Relaxed surfaces of TeGe6Ga2Sc3Zr6 (Pnma)

Miller indices refer to the conventional cell with roughly a = 7.1 Å, b = 36.3 Å, c = 5.4 Å. A slab's termination, or an adsorbate's site, needn't be the most stable one. Unless it was free, the lattice is the bulk crystal's, which may come from another functional.

A (131) slab (24 Ga, 72 Ge, 36 Sc, 12 Te and 72 Zr atoms), relaxed in r2SCAN+rVV10:
216
Lattice="9.0281 0 0 0.8714 37.8915 0 0 0 26.8485" pbc="T T F"
Te 0.474 6.103 7.356
Ge 3.703 1.789 7.742
Sc 6.588 6.428 7.746
Te 8.428 24.91 7.749
Ge 7.008 14.805 7.841
Ga 3.451 18.825 7.845
Zr 0.554 18.911 7.817
Ga 6.758 31.623 7.821
Zr 3.909 31.694 7.821
Ge 7.676 3.763 7.944
Ge 4.279 8.82 7.92
Ge 1.298 27.626 7.862
Zr 2.528 10.852 8.092
Ge 2.115 16.637 8.081
Sc 6.172 23.096 8.14
Ge 5.514 29.388 8.11
Zr 9.186 35.795 8.143
Sc 1.839 3.687 8.23
Ge 7.467 20.687 8.205
Ge 1.799 33.565 8.177
Zr 5.588 0.006 8.326
Zr 8.789 12.817 8.295
Sc 2.787 25.262 8.396
Zr 5.061 16.607 8.556
Zr 8.418 29.426 8.564
Ge 3.598 22.464 8.758
Te 3.916 5.721 8.903
Sc 9.498 22.501 8.917
Zr 6.323 10.24 9.043
Ge 9.19 10.136 9.083
Ga 7.121 18.354 9.065
Ga 1.46 31.136 9.054
Ge 6.796 35.25 9.149
Zr 3.88 35.326 9.093
Sc 6.212 26.917 9.176
Zr 8.306 1.469 9.269
Zr 2.565 14.256 9.314
Sc 5.445 3.297 9.381
Ge 2.121 20.346 9.41
Sc 1.851 7.869 9.515
Ge 7.761 7.968 9.533
Ga 4.364 12.146 9.537
Zr 8.8 16.206 9.485
Zr 3.096 28.935 9.453
Ge 5.444 33.077 9.473
Ga 1.92 37.206 9.547
Zr 5.084 20.229 9.797
Zr 8.434 32.956 9.797
Zr 3.053 1.089 10.3
Sc 8.666 5.398 10.288
Zr 6.332 13.911 10.324
Sc 9.471 26.611 10.268
Ge 3.816 9.651 10.404
Ge 7.103 22.121 10.534
Ge 3.837 26.539 10.529
Ge 1.411 34.79 10.519
Zr 2.624 17.882 10.625
Zr 5.931 30.631 10.629
Ge 1.045 2.949 10.671
Ge 9.323 13.731 10.734
Ge 6.045 0.992 10.772
Sc 5.433 7.493 10.847
Ga 7.883 11.616 10.849
Zr 8.751 19.845 10.877
Te 1.759 24.104 10.894
Sc 5.152 24.1 10.932
Zr 3.07 32.604 10.864
Ga 5.475 36.727 10.868
Ge 4.272 15.693 10.987
Ge 7.576 28.426 10.987
Zr 1.82 11.431 11.12
Zr 8.43 36.58 11.155
Sc 3.037 4.848 11.607
Zr 6.299 17.514 11.622
Zr 9.62 30.23 11.595
Te 6.356 4.843 11.745
Ge 0.536 0.501 11.815
Ge 3.811 13.229 11.821
Sc 2.65 21.439 11.822
Ge 7.119 25.872 11.781
Zr 8.394 9.091 11.919
Zr 5.943 34.207 11.932
Ge 1.108 6.967 12.004
Ga 9.332 17.367 12.013
Ga 3.6 30.09 11.976
Zr 5.498 11.047 12.141
Ge 2.128 27.973 12.103
Ge 4.405 2.46 12.222
Ge 7.857 15.286 12.197
Zr 3.092 36.207 12.2
Ge 4.271 19.285 12.331
Ge 7.625 32.01 12.3
Sc 8.548 23.534 12.433
Sc 7.617 2.311 12.516
Zr 1.834 15.067 12.543
Zr 5.144 27.812 12.525
Zr 3.031 8.683 12.894
Sc 6.267 21.046 12.96
Zr 9.631 33.828 12.972
Ga 3.825 16.887 13.225
Ga 7.14 29.656 13.224
Ge 6.044 8.56 13.321
Zr 8.38 12.759 13.344
Ge 9.485 20.998 13.305
Sc 2.703 25.58 13.272
Zr 5.098 0.008 13.365
Te 0.603 4.261 13.39
Ge 3.61 33.743 13.365
Ge 4.4 6.418 13.544
Zr 5.505 14.657 13.505
Ge 7.841 18.856 13.527
Te 4.254 23.155 13.458
Zr 8.787 27.407 13.484
Ge 2.118 31.564 13.484
Sc 2.154 1.836 13.576
Ga 1.032 10.528 13.623
Ga 7.616 35.651 13.625
Sc 7.618 6.37 13.889
Zr 5.126 31.479 13.876
Zr 1.826 18.733 13.955
Zr 3.023 12.349 14.306
Sc 6.268 25.104 14.332
Zr 9.612 37.495 14.323
Sc 5.337 3.882 14.416
Ge 0.585 8.131 14.518
Ge 7.131 33.297 14.548
Ge 9.48 24.956 14.626
Zr 2.637 29.1 14.648
Ge 6.028 12.13 14.651
Zr 8.387 16.369 14.707
Ge 3.6 37.335 14.746
Ga 4.552 10.049 14.836
Ge 3.749 20.448 14.845
Zr 5.491 18.325 14.93
Zr 8.813 31.1 14.917
Ga 2.129 35.217 14.872
Sc 2.207 5.977 15.027
Ge 1.046 14.187 15.027
Ge 4.321 26.915 15.034
Ge 6.766 1.543 15.067
Te 7.529 22.573 15.104
Zr 7.586 9.902 15.226
Sc 1.82 22.568 15.241
Zr 5.137 35.077 15.254
Zr 3.037 15.985 15.728
Zr 6.326 28.727 15.693
Sc 8.733 3.315 15.916
Ge 0.584 11.723 15.861
Ge 7.181 36.881 15.861
Te 3.098 3.311 15.955
Zr 5.134 7.57 15.971
Ga 6.002 15.799 15.999
Sc 8.452 19.923 16.001
Ga 9.282 28.58 15.98
Zr 2.658 32.703 15.985
Ge 4.562 13.685 16.115
Ge 7.84 26.424 16.077
Zr 2.233 9.534 16.224
Ge 3.812 24.467 16.177
Zr 8.826 34.677 16.219
Ge 1.02 0.877 16.32
Ge 6.782 5.295 16.314
Ge 4.317 30.517 16.33
Ge 1.041 17.765 16.445
Zr 7.553 13.504 16.524
Zr 1.804 26.327 16.549
Sc 4.414 0.804 16.58
Sc 5.219 22.018 16.56
Zr 8.801 7.187 17.051
Zr 6.323 32.351 17.052
Ga 0.493 15.269 17.312
Ge 6.124 19.448 17.316
Sc 3.006 19.547 17.334
Ga 3.808 28.101 17.302
Ge 2.736 7.07 17.438
Zr 5.085 11.21 17.364
Ge 9.312 32.23 17.375
Zr 2.632 36.372 17.396
Zr 2.291 13.16 17.535
Sc 8.44 24.119 17.467
Zr 5.579 25.947 17.579
Sc 7.673 0.499 17.672
Ge 7.96 30.057 17.7
Ga 6.764 9.062 17.784
Zr 7.562 17.176 17.805
Ge 4.695 17.28 17.765
Zr 1.848 29.981 17.756
Ga 4.268 34.171 17.795
Sc 4.387 4.915 17.931
Te 0.941 21.695 17.945
Ge 1.258 4.952 18.09
Zr 8.824 10.809 18.292
Zr 6.338 35.881 18.285
Sc 2.069 2.154 18.453
Zr 8.297 27.41 18.522
Ge 6.418 6.728 18.643
Zr 5.096 14.598 18.554
Sc 3.018 23.729 18.618
Sc 7.713 4.32 18.708
Zr 5.57 29.512 18.706
Ge 3.929 31.742 18.672
Ge 9.242 35.919 18.738
Ge 2.742 10.779 18.767
Zr 2.329 16.564 18.757
Ge 0.578 18.596 18.929
Ge 6.208 23.653 18.904
Zr 4.303 8.505 19.032
Ga 1.406 8.591 19.003
Ge 6.877 12.611 19.008
Zr 1.819 33.613 19.027
Ga 7.999 33.684 19.028
Ge 4.43 37.682 18.986
Te 5.457 2.505 19.1
Sc 7.297 20.988 19.102
Ge 1.154 25.627 19.107
Te 4.383 21.313 19.492

A (121) slab (24 Ga, 72 Ge, 36 Sc, 12 Te and 72 Zr atoms), relaxed in r2SCAN+rVV10:
216
Lattice="9.0281 0 0 -2.4284 36.6231 0 0 0 27.6715" pbc="T T F"
Ge 8.362 4.685 7.701
Te 2.376 25.22 7.704
Ge -1.516 29.573 7.72
Sc 2.034 4.623 7.773
Ge 0.053 11.226 7.911
Zr 6.333 11.292 7.868
Zr 2.545 15.33 7.877
Te 3.778 6.893 8.034
Ga 4.219 13.185 8.011
Ge 7.146 23.271 7.981
Sc 5.401 25.303 8.141
Zr 5.441 0.96 8.231
Zr 5.815 35.569 8.241
Zr 0.538 31.357 8.267
Ge 7.85 9.051 8.377
Ga 3.511 31.398 8.365
Ge -1.545 33.337 8.508
Sc 1.823 9.198 8.699
Zr 2.569 19.173 8.725
Zr -0.242 21.214 8.65
Ge 7.143 27.272 8.745
Ge 0.102 14.944 8.783
Zr 6.238 15.028 8.811
Sc 5.537 4.405 8.866
Ge 4.338 17.07 8.866
Ge 2.239 29.288 8.875
Zr 8.153 2.3 8.954
Ge 3.887 10.878 9.136
Sc 2.686 22.69 9.196
Zr 0.587 35.159 9.214
Sc -0.212 24.989 9.345
Zr 5.116 29.225 9.318
Ge 3.456 35.1 9.33
Ga 7.889 12.864 9.42
Ga 1.095 0.441 9.459
Sc -0.375 6.708 9.559
Zr 1.83 12.743 9.705
Ga 0.141 18.648 9.658
Zr 6.295 18.802 9.713
Ga -1.923 31.079 9.722
Sc 5.493 8.786 9.807
Ge 2.107 32.952 9.821
Zr 3.047 2.35 10.02
Ge 0.863 4.173 10.023
Ge 4.314 20.679 10.054
Sc 2.758 26.986 10.155
Zr 5.09 32.952 10.224
Ge 3.821 14.599 10.26
Ge 7.858 16.607 10.338
Zr -0.216 28.92 10.299
Sc 6.33 22.469 10.43
Ge 5.934 2.256 10.517
Zr 1.834 16.506 10.651
Te 4.365 24.598 10.681
Ge -1.901 34.796 10.699
Zr -0.681 10.487 10.79
Zr 5.505 12.465 10.797
Ge 0.54 22.562 10.754
Ga 4.548 0.128 10.86
Sc 2.938 6.236 10.87
Te 6.295 6.206 11.002
Zr 7.54 0.032 11.113
Ge 1.092 8.413 11.141
Ga 3.821 18.365 11.234
Ge -1.152 20.348 11.28
Zr 2.636 30.691 11.284
Zr -0.237 32.672 11.281
Sc 6.3 26.745 11.351
Ge 0.543 1.867 11.583
Zr 1.782 20.24 11.624
Ge 0.543 26.603 11.583
Zr -0.659 14.272 11.728
Zr 5.495 16.225 11.744
Ge 4.279 3.946 11.791
Zr 3.044 10.212 11.767
Ge 4.287 28.539 11.858
Sc 7.64 3.763 11.967
Ge 6.004 10.097 12.209
Te -1.369 24.298 12.249
Zr 2.632 34.366 12.174
Zr -0.229 36.382 12.23
Ga 1.035 12.114 12.281
Ge 3.741 22.051 12.282
Zr 6.324 30.395 12.282
Sc 1.918 24.268 12.364
Ge 4.362 7.978 12.627
Zr -0.67 17.991 12.65
Te 0.545 5.789 12.697
Zr 5.519 20.016 12.741
Ga 0.313 30.319 12.692
Zr 3.024 13.985 12.793
Ge 4.324 32.242 12.796
Sc 7.63 7.995 12.908
Ge -1.141 28.243 13.035
Zr 5.028 1.597 13.184
Sc 2.103 3.408 13.224
Ge 6.028 13.839 13.164
Ge 3.809 26.186 13.211
Ge 1.014 15.871 13.271
Zr 6.316 34.126 13.256
Ge 0.581 9.83 13.43
Sc -0.6 21.711 13.55
Zr 1.851 28.113 13.46
Ga 4.534 11.77 13.557
Ge 0.308 34.071 13.658
Ga 4.289 36.031 13.692
Zr 3.011 17.728 13.774
Sc 5.31 23.846 13.788
Sc 5.275 5.552 13.884
Zr 7.574 11.67 13.897
Ga 3.868 29.989 13.98
Ge -1.18 31.949 14.014
Sc 2.157 7.686 14.122
Ga 6.052 17.627 14.114
Zr 8.734 1.284 14.212
Ge 0.976 19.568 14.242
Ge 0.543 13.527 14.401
Sc -0.546 25.989 14.448
Zr 1.841 31.894 14.416
Ge 6.776 3.212 14.46
Ge 4.557 15.558 14.507
Zr 5.557 27.8 14.488
Ge 2.698 1.154 14.637
Sc 2.955 21.403 14.764
Zr 5.066 9.382 14.931
Zr 7.561 15.413 14.878
Ge 3.833 33.779 14.875
Zr 2.227 11.406 15.022
Ge 6.223 21.419 15.044
Te 1.012 23.609 14.975
Ga -1.185 35.702 14.98
Sc 8.667 5.129 15.307
Te 2.926 5.1 15.423
Ge 6.844 7.347 15.389
Ga 0.522 17.284 15.391
Zr -0.642 29.638 15.442
Zr 1.833 35.626 15.39
Ge 4.581 19.3 15.463
Zr 5.525 31.655 15.498
Sc 2.945 25.635 15.705
Ge 6.298 0.858 15.813
Zr 5.09 13.172 15.928
Zr 2.216 15.125 15.943
Zr 7.541 19.185 15.904
Ge 6.306 25.451 15.881
Zr -0.225 9.158 16.048
Ge 1.014 2.795 16.089
Ge 1.015 27.53 16.088
Sc 4.285 2.652 16.32
Ge 2.709 9.049 16.392
Ga 6.764 11.032 16.437
Zr -0.635 33.348 16.39
Zr 5.52 35.33 16.387
Ge 0.465 20.984 16.531
Zr 3.045 29.366 16.558
Te 4.29 23.191 16.669
Sc -1.381 23.162 16.802
Ga 6.037 29.269 16.812
Ge 1.017 6.835 16.918
Zr 5.08 16.932 16.874
Zr 2.238 18.91 16.882
Te 6.22 4.8 16.991
Zr -0.277 12.891 17.021
Ge 1.029 31.225 16.972
Sc 4.255 6.928 17.242
Ge 4.651 27.141 17.155
Ge 2.727 12.791 17.334
Zr 1.773 0.477 17.372
Ge 6.764 14.798 17.412
Zr 3.066 33.069 17.447
Sc 7.827 2.411 17.517
Ge 6.271 8.718 17.618
Ge 0.694 25.224 17.649
Zr -1.49 27.047 17.652
Sc 5.092 20.611 17.865
Ge 6.05 33.069 17.85
Ga 1.052 34.942 17.949
Zr 4.29 10.595 17.958
Ga 1.416 10.75 18.014
Zr -0.273 16.654 17.966
Sc 1.932 22.689 18.113
Ga 0.462 28.956 18.213
Sc 1.769 4.408 18.326
Ga 2.697 16.533 18.251
Ge 4.701 30.92 18.341
Zr 5.469 0.172 18.353
Sc 7.899 6.707 18.475
Ge 6.698 18.519 18.536
Zr -1.459 30.862 18.458
Zr 2.433 27.097 18.717
Ge 8.346 0.11 18.796
Ge 6.247 12.327 18.805
Sc 5.048 24.992 18.805
Ge 3.442 2.125 18.926
Zr 8.016 10.224 18.946
Zr 4.347 14.369 18.86
Ge 1.455 14.453 18.889
Zr 1.799 8.184 19.021
Sc -0.266 20.199 18.973
Ge 0.674 32.683 19.163
Ge 2.735 20.346 19.294
Ga 4.646 34.622 19.306
Zr 5.145 28.437 19.44
Zr 2.341 30.451 19.43
Zr -1.409 34.664 19.404
Sc 5.184 4.094 19.53
Te 6.807 22.504 19.637
Ge 3.44 6.126 19.69
Ga 6.366 16.212 19.661
Zr 8.04 14.068 19.794
Zr 4.252 18.105 19.804
Ge 1.504 18.171 19.76
Sc -0.477 24.775 19.899
Te 8.209 4.177 19.967
Ge 2.223 24.712 19.97
Ge 0.644 36.448 19.952
